Relaxed surfaces of Rh2Mg3Cd3 (R3m)

Miller indices refer to the conventional cell with roughly a = 4.7 Å, c = 22.8 Å. A slab's termination, or an adsorbate's site, needn't be the most stable one. Unless it was free, the lattice is the bulk crystal's, which may come from another functional.

A (0001) slab (12 Cd, 12 Mg and 8 Rh atoms), relaxed in r2SCAN with the first 14 atoms held:
32
Lattice="4.6081 0 0 0 7.9814 0 0 0 29.4342" pbc="T T F"
Mg 0 2.66 11.874
Mg 2.304 6.651 11.874
Rh 0 0 12.767
Rh 2.304 3.991 12.767
Cd 2.304 1.33 13.757
Cd 0 5.321 13.757
Cd 0 2.66 14.717
Cd 2.304 6.651 14.717
Mg 0 0 15.645
Mg 2.304 3.991 15.645
Rh 2.304 1.33 16.613
Rh 0 5.321 16.613
Mg 0 2.66 17.53
Mg 2.304 6.651 17.53
Cd 0 7.92 7.486
Mg 2.304 1.635 8.035
Mg 0 5.077 8.072
Rh 2.304 6.792 9.062
Rh 0 2.571 9.217
Mg 2.304 4.065 9.768
Mg 0 7.938 10.151
Cd 2.304 1.394 10.878
Cd 0 5.256 10.913
Cd 2.304 4.069 18.457
Cd 0 7.892 18.524
Mg 2.304 1.37 19.239
Mg 0 5.227 19.746
Rh 2.304 6.721 20.184
Rh 0 2.482 20.324
Cd 2.304 4.129 21.326
Cd 0 7.697 21.432
Cd 2.304 1.336 21.953

A (0001) slab (6 Cd, 6 Mg and 4 Rh atoms), relaxed in r2SCAN with the first 6 atoms held:
16
Lattice="4.6081 0 0 -2.304 3.9907 0 0 0 28.4745" pbc="T T F"
Mg 0 2.66 11.874
Rh 0 0 12.767
Cd 2.304 1.33 13.757
Cd 0 2.66 14.717
Mg 0 0 15.645
Rh 2.304 1.33 16.613
Cd 0 0 7.341
Mg 2.304 1.33 8.185
Rh 0 2.66 8.953
Mg 0 0 10.071
Cd 2.304 1.33 10.96
Mg 0 2.66 17.506
Cd 0 0 18.429
Mg 2.304 1.33 19.647
Rh 0 2.66 20.115
Cd 0 0 21.245

A (01-12) slab (18 Cd, 18 Mg and 12 Rh atoms), relaxed in r2SCAN with the first 16 atoms held:
48
Lattice="7.9835 0 0 0 9.2162 0 0 0 24.7323" pbc="T T F"
Cd 2.68 0 10.962
Cd 6.645 2.304 10.953
Cd 2.68 4.608 10.962
Cd 6.645 6.912 10.953
Mg 5.332 0 11.899
Cd 1.332 2.304 11.896
Mg 5.332 4.608 11.899
Cd 1.332 6.912 11.896
Rh 7.938 0 12.821
Rh 4.024 2.304 12.848
Rh 7.938 4.608 12.821
Rh 4.024 6.912 12.848
Mg 2.669 0 13.78
Mg 6.653 2.304 13.777
Mg 2.669 4.608 13.78
Mg 6.653 6.912 13.777
Cd 5.239 4.087 6.63
Cd 3.555 1.551 7.431
Cd 0.054 4.578 7.472
Cd 3.482 7.74 7.548
Cd 1.056 0.015 7.567
Mg 6.686 1.952 8.111
Cd 2.823 4.667 8.095
Mg 6.578 7.144 8.129
Rh 1.277 2.399 9.018
Rh 1.204 6.817 9.003
Rh 5.2 0.005 9.223
Rh 5.508 4.675 9.23
Mg 4.009 2.361 10.061
Mg 4.004 6.862 10.1
Mg 7.935 9.205 10.094
Mg 0.04 4.603 10.185
Cd 5.358 9.214 14.698
Cd 1.188 2.516 14.832
Cd 5.595 4.608 14.813
Cd 1.184 6.695 14.837
Mg 4.004 2.342 15.735
Mg 4.003 6.871 15.735
Cd 0.055 9.214 15.945
Rh 6.61 2.334 16.389
Rh 2.582 4.605 16.405
Rh 6.611 6.878 16.392
Rh 2.788 9.213 16.367
Cd 7.946 4.605 17.086
Mg 5.009 4.606 17.537
Mg 5.296 9.213 17.457
Mg 1.619 2.124 17.569
Mg 1.63 7.083 17.576

A (01-18) slab (15 Cd, 15 Mg and 10 Rh atoms), relaxed in r2SCAN with the first 8 atoms held:
40
Lattice="4.6081 0 0 0 13.0349 0 0 0 23.6646" pbc="T T F"
Cd 2.304 1.633 11.839
Mg 2.304 4.895 11.844
Mg 2.304 8.155 11.846
Cd 0 9.774 11.832
Mg 2.304 11.408 11.838
Rh 0 13.01 11.799
Cd 0 3.273 11.855
Rh 0 6.54 11.866
Cd 2.304 8.098 7.031
Mg 2.304 1.512 7.123
Mg 2.304 5.068 7.072
Cd 0 9.769 7.093
Mg 2.304 11.497 7.127
Cd 0 3.266 7.215
Rh 0 6.586 7.518
Rh 0 13.005 7.533
Rh 2.304 3.21 9.408
Cd 2.304 6.572 9.497
Mg 0 11.357 9.541
Cd 2.304 13.013 9.517
Mg 0 1.637 9.564
Cd 0 4.863 9.588
Mg 0 8.207 9.563
Rh 2.304 9.784 9.597
Mg 0 1.679 14.103
Mg 0 4.901 14.117
Mg 0 8.197 14.144
Rh 2.304 9.73 14.058
Cd 2.304 0.011 14.194
Rh 2.304 3.316 14.171
Cd 2.304 6.542 14.15
Cd 0 11.331 14.159
Rh 0 0.102 16.157
Rh 0 6.515 16.154
Cd 0 3.291 16.467
Mg 2.304 1.566 16.575
Mg 2.304 5.057 16.563
Cd 2.304 8.095 16.587
Mg 2.304 11.544 16.608
Cd 0 9.759 16.671

A (11-20) slab (15 Cd, 15 Mg and 10 Rh atoms), relaxed in r2SCAN:
40
Lattice="7.9814 0 0 2.6605 7.5271 0 0 0 23.5962" pbc="T T F"
Cd 2.704 4.77 7.012
Cd 7.973 5.669 7.025
Mg 5.186 6.515 7.023
Mg 5.408 1.011 7.094
Mg 7.88 2.763 7.086
Cd 2.677 1.908 7.169
Rh 7.97 0.026 7.505
Rh 5.272 3.725 7.477
Cd 3.992 5.643 9.449
Rh 3.981 0.044 9.508
Mg 1.353 0.947 9.517
Cd 6.663 1.874 9.49
Rh 1.368 3.701 9.48
Cd 6.723 4.744 9.503
Mg 9.275 6.565 9.5
Mg 3.991 2.798 9.55
Rh 7.981 0.035 11.798
Mg 5.319 0.943 11.798
Cd 2.658 1.845 11.798
Mg 8.014 2.836 11.798
Rh 5.361 3.711 11.798
Cd 2.68 4.697 11.798
Cd 8.002 5.675 11.798
Mg 5.33 6.574 11.798
Mg 3.991 2.798 14.046
Rh 3.981 0.044 14.088
Mg 1.353 0.947 14.079
Cd 6.663 1.874 14.106
Rh 1.368 3.701 14.116
Cd 6.723 4.744 14.093
Cd 3.992 5.643 14.147
Mg 9.275 6.565 14.096
Rh 7.97 0.026 16.092
Rh 5.272 3.725 16.12
Cd 2.677 1.908 16.427
Mg 5.408 1.011 16.502
Mg 7.88 2.763 16.51
Cd 2.704 4.77 16.584
Cd 7.973 5.669 16.571
Mg 5.186 6.515 16.573

A (10-17) slab (30 Cd, 30 Mg and 20 Rh atoms), relaxed in r2SCAN with the first 30 atoms held:
80
Lattice="9.2162 0 0 -2.304 11.9735 0 0 0 26.9238" pbc="T T F"
Rh 0 8.89 11.248
Rh 4.608 8.89 11.248
Mg 0 1.773 11.589
Mg 4.608 1.773 11.589
Cd 2.304 6.664 11.886
Cd 6.912 6.664 11.886
Mg 0 11.536 12.208
Mg 4.608 11.536 12.208
Rh 0 4.404 12.566
Rh 4.608 4.404 12.566
Mg 2.304 9.316 12.837
Mg 6.912 9.316 12.837
Cd 2.304 2.211 13.162
Cd 6.912 2.211 13.162
Cd 0 7.095 13.469
Cd 4.608 7.095 13.469
Rh 0 0.02 13.757
Rh 4.608 0.02 13.757
Mg 2.304 4.876 14.097
Mg 6.912 4.876 14.097
Cd 0 9.767 14.395
Cd 4.608 9.767 14.395
Mg 0 2.666 14.716
Mg 4.608 2.666 14.716
Rh 2.304 7.507 15.075
Rh 6.912 7.507 15.075
Mg 2.304 0.446 15.345
Mg 6.912 0.446 15.345
Cd 0 5.315 15.671
Cd 4.608 5.315 15.671
Cd 4.618 8.988 6.869
Mg 0.035 5.888 7.426
Cd 4.618 5.951 7.563
Rh 2.323 10.207 7.79
Rh 6.892 10.218 7.809
Mg 0.009 11.521 7.975
Mg 2.896 3.231 8.234
Mg 6.402 3.316 8.227
Cd 9.021 0.909 8.414
Cd -0.011 8.736 8.392
Cd 4.772 0.956 8.512
Rh 2.186 5.66 8.94
Rh 7.074 5.718 8.934
Mg 4.582 10.813 9.126
Cd 0.025 3.633 9.27
Mg 2.757 8.204 9.374
Mg 6.45 8.226 9.402
Rh 2.207 1.285 10.013
Rh 6.98 1.413 10.129
Mg 4.61 5.889 10.334
Mg 0.015 6.349 10.348
Cd -2.006 10.844 10.437
Cd 1.933 10.821 10.397
Cd 2.368 3.913 10.997
Cd 6.866 3.985 11.015
Cd 2.324 10.052 16.137
Cd 6.891 10.084 16.072
Rh 6.908 3.106 16.246
Rh 2.316 3.086 16.254
Mg -0.01 8.06 16.681
Mg 4.621 8.063 16.667
Cd 4.649 0.891 16.885
Cd -0.049 0.822 16.976
Mg 6.909 5.947 17.111
Mg 2.308 5.803 17.239
Rh -0.002 10.803 17.54
Rh 4.594 10.876 17.648
Mg 0.161 3.588 17.927
Mg 4.436 3.623 17.965
Cd 2.317 1.377 18.469
Rh -0.087 6.161 18.544
Cd 6.881 1.498 18.633
Rh 4.696 6.226 18.577
Mg 6.947 10.587 18.95
Mg 2.256 10.946 18.99
Cd 6.912 4.401 19.397
Mg 4.432 8.842 19.423
Cd 0.218 8.827 19.464
Cd 6.932 7.386 19.707
Cd 2.302 6.811 19.834

A (01-15) slab (24 Cd, 24 Mg and 16 Rh atoms), relaxed in r2SCAN with the first 22 atoms held:
64
Lattice="9.2162 0 0 2.304 10.0447 0 0 0 26.342" pbc="T T F"
Mg 4.608 5.295 11.312
Mg 9.216 5.295 11.312
Cd 2.304 3.719 11.694
Cd 6.912 3.719 11.694
Cd 4.608 2.119 12.056
Cd 9.216 2.119 12.056
Rh 2.304 0.496 12.397
Rh 6.912 0.496 12.397
Mg 2.304 8.99 12.802
Mg 6.912 8.99 12.802
Cd 4.608 7.399 13.171
Cd 9.216 7.399 13.171
Mg 2.304 5.826 13.557
Mg 6.912 5.826 13.557
Rh 4.608 4.258 13.946
Rh 9.216 4.258 13.946
Mg 2.304 2.653 14.303
Mg 6.912 2.653 14.303
Cd 4.608 1.076 14.685
Cd 9.216 1.076 14.685
Cd 4.608 9.521 15.046
Cd 9.216 9.521 15.046
Cd 6.798 2.499 7.507
Mg 4.281 1.018 7.58
Mg 9.354 1.104 7.646
Mg 2.067 8.121 8.054
Mg 6.982 8.026 8.201
Rh 9.129 9.795 8.197
Rh 4.52 9.418 8.339
Cd 4.444 6.543 8.443
Cd 9.258 6.09 8.49
Cd 2.385 4.565 8.915
Cd 6.749 4.913 9.01
Rh 4.689 3.093 9.476
Rh 9.062 3.27 9.458
Mg 2.241 1.701 9.696
Mg 6.954 1.534 10.028
Cd 4.553 0.001 10.182
Cd 2.35 9.942 10.205
Mg 9.194 8.372 10.482
Mg 4.631 8.38 10.651
Rh 2.311 6.854 10.981
Rh 6.907 6.877 11.034
Rh 6.914 7.905 15.349
Rh 2.298 7.916 15.382
Mg 9.199 6.421 15.692
Mg 4.628 6.456 15.88
Cd 2.266 4.859 16.139
Cd 6.962 4.775 16.154
Mg 4.579 3.259 16.336
Mg 9.272 3.125 16.639
Rh 2.465 1.549 16.926
Rh 6.831 1.698 16.852
Mg 7.087 9.955 17.267
Mg 9.118 0.267 17.455
Cd 9.365 8.275 17.92
Cd 4.591 8.784 17.918
Rh 9.296 5.407 18.02
Rh 4.694 5.035 18.175
Cd 6.833 6.855 18.16
Cd 2.55 6.793 18.276
Mg 2.158 3.752 18.724
Cd 4.694 2.304 18.849
Mg 7.217 3.805 18.766

A (02-21) slab (36 Cd, 36 Mg and 24 Rh atoms), relaxed in r2SCAN with the first 34 atoms held:
96
Lattice="9.2162 0 0 -2.304 15.1129 0 0 0 26.3057" pbc="T T F"
Cd 2.304 5.29 11.165
Cd 6.912 5.29 11.165
Mg 2.304 8.092 11.413
Mg 6.912 8.092 11.413
Rh 2.304 10.846 11.656
Rh 6.912 10.846 11.656
Mg 2.304 13.713 11.909
Mg 6.912 13.713 11.909
Cd 0 1.396 12.157
Cd 4.608 1.396 12.157
Cd 0 4.217 12.406
Cd 4.608 4.217 12.406
Rh 0 7.061 12.657
Rh 4.608 7.061 12.657
Mg 0 9.839 12.903
Mg 4.608 9.839 12.903
Cd 0 12.671 13.153
Cd 4.608 12.671 13.153
Mg 2.304 0.36 13.4
Mg 6.912 0.36 13.4
Rh 2.304 3.114 13.644
Rh 6.912 3.114 13.644
Mg 2.304 5.981 13.897
Mg 6.912 5.981 13.897
Cd 2.304 8.777 14.144
Cd 6.912 8.777 14.144
Cd 2.304 11.598 14.393
Cd 6.912 11.598 14.393
Rh 2.304 14.442 14.645
Rh 6.912 14.442 14.645
Mg 0 2.106 14.89
Mg 4.608 2.106 14.89
Cd 0 4.939 15.14
Cd 4.608 4.939 15.14
Cd 2.305 12.157 6.86
Cd 6.91 12.19 6.933
Mg 4.609 8.329 7.53
Mg -0.002 8.357 7.544
Cd 5.428 5.235 7.647
Cd 8.381 5.235 7.658
Rh 0 11.129 7.926
Rh 4.608 11.086 7.913
Mg 0.023 13.821 8.203
Cd 6.91 2.774 8.278
Cd 2.304 4.838 8.292
Mg 4.583 13.731 8.281
Cd 2.299 1.932 8.432
Rh 6.91 7.344 8.811
Rh 2.306 7.527 8.907
Mg 6.911 10.153 8.898
Mg 2.306 10.279 8.941
Mg 4.762 0.716 9.431
Mg 9.058 0.705 9.43
Rh 0.11 3.489 9.636
Rh 4.499 3.489 9.637
Mg 0.035 6.425 10.001
Mg 4.575 6.399 10.012
Cd 4.601 9.216 10.186
Cd 0.01 9.273 10.193
Cd -0.017 12.125 10.434
Cd 4.624 12.031 10.454
Rh 0.003 15.006 10.615
Rh 4.604 14.84 10.771
Mg 6.911 2.478 10.996
Mg 2.304 2.541 11.069
Mg 0.007 7.715 15.243
Rh 4.613 10.417 15.498
Rh -0.004 10.367 15.56
Mg 4.612 7.739 15.725
Mg -0.007 13.156 15.932
Mg 4.616 13.159 15.939
Cd 2.303 0.917 16.105
Cd 6.914 0.926 16.1
Rh 2.106 6.692 16.546
Rh 7.143 6.716 16.549
Cd 2.301 3.876 16.555
Cd 6.896 3.9 16.585
Mg 2.335 9.744 16.817
Mg 6.884 9.724 16.828
Rh -0.01 2.62 17.416
Rh 4.598 2.58 17.422
Mg 2.304 15.003 17.382
Mg 6.912 15.042 17.405
Mg 0.007 5.324 17.926
Cd 0.017 8.291 17.938
Mg 4.547 5.197 18.007
Cd 4.599 11.24 18.16
Cd 0.01 11.305 18.194
Rh 0.002 14.116 18.333
Rh 4.607 14.12 18.331
Mg 2.299 1.8 18.748
Mg 6.9 1.783 18.747
Cd 3.168 7.728 18.8
Cd 6.038 7.672 18.804
Cd 2.318 12.797 19.136
Cd 6.899 12.779 19.086

A (11-23) slab (15 Cd, 15 Mg and 10 Rh atoms), relaxed in r2SCAN with the first 16 atoms held:
40
Lattice="7.9814 0 0 -1.3302 7.8719 0 0 0 25.1148" pbc="T T F"
Cd 2.66 0.441 10.487
Mg 0 1.348 10.764
Rh 5.321 2.202 11.026
Cd 2.66 3.149 11.315
Cd 0 4.067 11.596
Mg 5.321 4.954 11.868
Rh 2.66 5.879 12.151
Mg 0 6.756 12.42
Cd 5.321 7.639 12.69
Mg 3.991 0.673 12.967
Rh 1.33 1.528 13.229
Cd 6.651 2.475 13.519
Cd 3.991 3.392 13.799
Mg 1.33 4.28 14.071
Rh 6.651 5.205 14.354
Mg 3.991 6.082 14.623
Cd 2.045 4.689 7.085
Mg 5.229 6.445 7.625
Mg 1.459 0.169 7.954
Rh 2.705 7.143 8.14
Cd 6.777 1.295 8.18
Mg 3.922 1.955 8.402
Rh 1.318 2.809 8.939
Cd 6.7 3.961 8.966
Cd 3.913 4.714 9.388
Mg 1.171 5.614 9.638
Rh 6.612 6.566 9.984
Mg 4.039 7.477 10.281
Cd 1.314 7.277 14.94
Mg 6.556 7.858 15.09
Rh 5.234 0.797 15.37
Cd 0.916 2.44 16.142
Mg 5.61 3.398 16.161
Rh 2.939 4.395 16.298
Mg 0.294 5.208 16.757
Cd 5.512 6.025 17.13
Cd 3.415 1.797 17.209
Rh 0.001 7.782 17.264
Mg 2.705 6.828 17.406
Cd 6.783 0.974 17.636

A (11-26) slab (18 Cd, 18 Mg and 12 Rh atoms), relaxed in r2SCAN with the first 18 atoms held:
48
Lattice="7.9814 0 0 2.6605 8.8256 0 0 0 26.1276" pbc="T T F"
Rh 1.33 1.964 11.077
Rh 2.66 6.447 11.12
Cd 6.651 2.809 11.594
Mg 7.981 7.229 11.599
Cd 3.991 3.627 12.095
Cd 5.321 8.016 12.081
Mg 9.312 4.419 12.58
Mg 2.66 8.825 12.576
Rh 5.321 0.761 13.042
Rh 6.651 5.244 13.085
Cd 2.66 1.606 13.559
Mg 3.991 6.026 13.564
Cd 9.312 6.813 14.046
Cd 7.981 2.424 14.061
Mg 5.321 3.216 14.545
Mg 6.651 7.622 14.541
Rh 3.991 8.384 15.008
Rh 2.66 4.041 15.05
Cd 5.043 7.747 7.054
Rh 0.083 0.222 7.665
Mg 5.382 0.748 7.661
Cd 6.052 5.155 7.805
Cd 2.6 1.677 8.107
Mg 9.508 6.874 8.518
Mg 7.826 2.582 8.557
Rh 5.244 2.998 9.222
Rh 6.798 7.547 9.201
Cd 2.739 4.147 9.51
Mg 4.045 8.307 9.696
Cd 6.698 0.403 10.113
Cd 8.002 4.939 10.078
Mg 3.964 1.141 10.61
Mg 5.241 5.613 10.551
Cd 6.655 0.411 15.515
Mg 7.972 4.895 15.527
Cd 5.202 5.604 16.016
Cd 3.916 1.107 16.107
Mg 2.56 6.664 16.499
Mg 1.113 1.775 16.636
Rh 6.691 2.983 16.863
Rh 7.843 7.287 16.998
Mg 4.143 3.44 17.597
Cd 5.175 7.982 17.687
Cd 1.389 4.303 17.954
Mg 6.014 0.827 18.235
Mg 6.557 5.24 18.459
Rh 3.833 5.781 18.49
Cd 9.461 6.945 19.184

A (1 0 -1 10) slab (18 Cd, 18 Mg and 12 Rh atoms), relaxed in r2SCAN with the first 20 atoms held:
48
Lattice="4.6081 0 0 0 15.2843 0 0 0 26.6128" pbc="T T F"
Rh 2.304 4.88 11.05
Rh 0 12.482 11.121
Cd 0 0.001 11.569
Mg 2.304 7.647 11.561
Cd 0 2.789 12.044
Cd 2.304 10.417 12.068
Mg 0 5.562 12.546
Mg 2.304 13.2 12.554
Rh 0 8.354 13.015
Rh 2.304 0.671 13.086
Cd 2.304 3.474 13.534
Mg 0 11.121 13.527
Cd 2.304 6.262 14.009
Cd 0 13.891 14.034
Mg 0 1.389 14.519
Mg 2.304 9.035 14.512
Rh 2.304 11.827 14.98
Rh 0 4.144 15.051
Cd 0 6.947 15.5
Mg 2.304 14.594 15.492
Rh 0 5.584 7.642
Cd 0 8.371 7.7
Cd 2.304 3.771 7.928
Cd 2.304 0.721 7.993
Cd 0 11.097 8.345
Mg 2.304 6.629 8.377
Mg 0 14.182 8.976
Rh 0 1.544 9.226
Rh 2.304 9.288 9.277
Cd 2.304 12.177 9.63
Mg 0 4.116 9.664
Cd 0 6.835 10.112
Mg 2.304 1.922 10.605
Mg 0 9.644 10.693
Cd 2.304 2.203 16.011
Cd 0 9.751 15.984
Mg 2.304 5.039 16.519
Mg 0 12.562 16.515
Rh 0 15.271 16.889
Rh 2.304 7.867 16.985
Mg 0 2.787 17.499
Cd 2.304 10.528 17.614
Cd 2.304 13.396 18.033
Mg 0 8.07 18.289
Mg 2.304 0.874 18.453
Rh 2.304 3.554 18.617
Mg 2.304 6.242 19.123
Cd 0 4.544 19.715

A (10-14) slab (24 Cd, 24 Mg and 16 Rh atoms), relaxed in r2SCAN with the first 24 atoms held:
64
Lattice="9.2162 0 0 4.6081 9.2179 0 0 0 27.4211" pbc="T T F"
Cd 2.304 2.29 12.072
Cd 6.912 2.29 12.072
Rh 4.608 4.65 12.112
Rh 9.216 4.65 12.112
Cd 6.912 6.922 12.088
Cd 11.52 6.922 12.088
Rh 4.608 9.192 12.064
Rh 9.216 9.192 12.064
Cd 4.608 2.306 13.713
Cd 9.216 2.306 13.713
Mg 6.912 4.612 13.714
Mg 11.52 4.612 13.714
Mg 4.608 6.907 13.707
Mg 9.216 6.907 13.707
Mg 6.912 9.214 13.709
Mg 11.52 9.214 13.709
Cd 4.608 4.618 15.347
Cd 9.216 4.618 15.347
Rh 6.912 6.888 15.323
Rh 11.52 6.888 15.323
Cd 4.608 9.204 15.331
Cd 9.216 9.204 15.331
Rh 2.304 2.346 15.37
Rh 6.912 2.346 15.37
Mg 11.508 4.592 7.55
Mg 1.633 0.063 7.639
Cd 9.099 2.798 7.619
Cd 4.702 6.44 7.617
Cd 12.257 9.183 7.604
Mg 4.865 3.008 7.68
Cd 8.951 5.948 7.677
Cd 4.581 0.008 8.695
Rh 2.477 2.237 8.882
Rh 11.38 6.955 8.898
Rh 6.968 7.154 9.031
Rh 6.838 2.085 9.081
Cd 6.885 4.616 10.137
Mg 9.253 2.271 10.38
Cd 2.311 4.608 10.398
Mg 4.579 6.952 10.378
Mg 2.244 0.041 10.5
Mg 4.602 2.407 10.501
Mg 9.222 6.824 10.464
Mg 11.577 9.145 10.482
Mg 4.684 2.256 16.929
Mg 9.148 2.36 16.946
Mg 11.51 4.681 16.917
Cd 6.921 9.141 16.932
Cd 6.88 0.008 17.009
Mg 6.937 4.568 17.022
Mg 9.219 6.926 17.076
Mg 4.622 6.932 17.38
Rh 9.278 0.235 18.425
Rh 4.532 4.413 18.368
Rh 9.371 4.583 18.495
Rh 4.479 0.125 18.593
Cd 2.312 2.328 18.741
Cd 6.784 5.201 19.749
Mg 11.726 5.343 19.724
Mg 6.735 8.533 19.729
Mg 5.233 2.338 19.823
Cd 8.447 2.399 19.84
Cd 11.584 8.825 19.813
Cd 9.242 6.94 19.972

A (10-11) slab (18 Cd, 18 Mg and 12 Rh atoms), relaxed in r2SCAN with the first 20 atoms held:
48
Lattice="7.9835 0 0 2.6598 8.824 0 0 0 26.658" pbc="T T F"
Cd 2.651 1.607 11.12
Cd 3.981 6.019 11.12
Mg 7.988 2.405 11.608
Mg 9.318 6.817 11.608
Rh 5.275 3.223 12.109
Rh 6.604 7.635 12.109
Mg 2.668 4.009 12.59
Mg 3.998 8.421 12.59
Cd 6.67 0.396 13.08
Cd 8 4.808 13.08
Mg 3.989 1.204 13.575
Mg 5.319 5.616 13.575
Rh 1.36 1.997 14.06
Rh 2.69 6.409 14.06
Cd 6.651 2.808 14.557
Cd 7.981 7.22 14.557
Cd 3.981 3.613 15.05
Cd 5.311 8.025 15.05
Mg 1.335 4.411 15.538
Mg 2.664 8.823 15.538
Cd 5.578 3.114 7.167
Cd 2.76 3.991 7.584
Cd 6.356 0.424 8.096
Mg 7.756 4.981 8.077
Rh 5.082 5.472 8.439
Rh 3.791 1.475 8.46
Mg 1.098 1.854 8.704
Mg 2.633 6.681 8.693
Mg 5.56 7.94 9.424
Mg 4.348 3.513 9.84
Rh 1.542 4.37 10.066
Rh 2.77 8.788 10.281
Cd 6.771 5.224 10.622
Cd 5.358 0.75 10.657
Rh 5.293 0.78 15.969
Rh 6.611 5.34 16.115
Mg 3.902 6.03 16.363
Mg 2.532 1.661 16.47
Cd 9.141 6.8 17.101
Mg 5.202 2.982 17.544
Mg 6.609 8.135 17.693
Rh 2.72 4.146 17.781
Rh 3.985 8.202 17.829
Cd 6.978 0.736 18.185
Cd 8.008 4.208 18.261
Cd 5.445 5.655 18.642
Cd 1.625 1.867 19.057
Mg 2.837 6.314 19.322
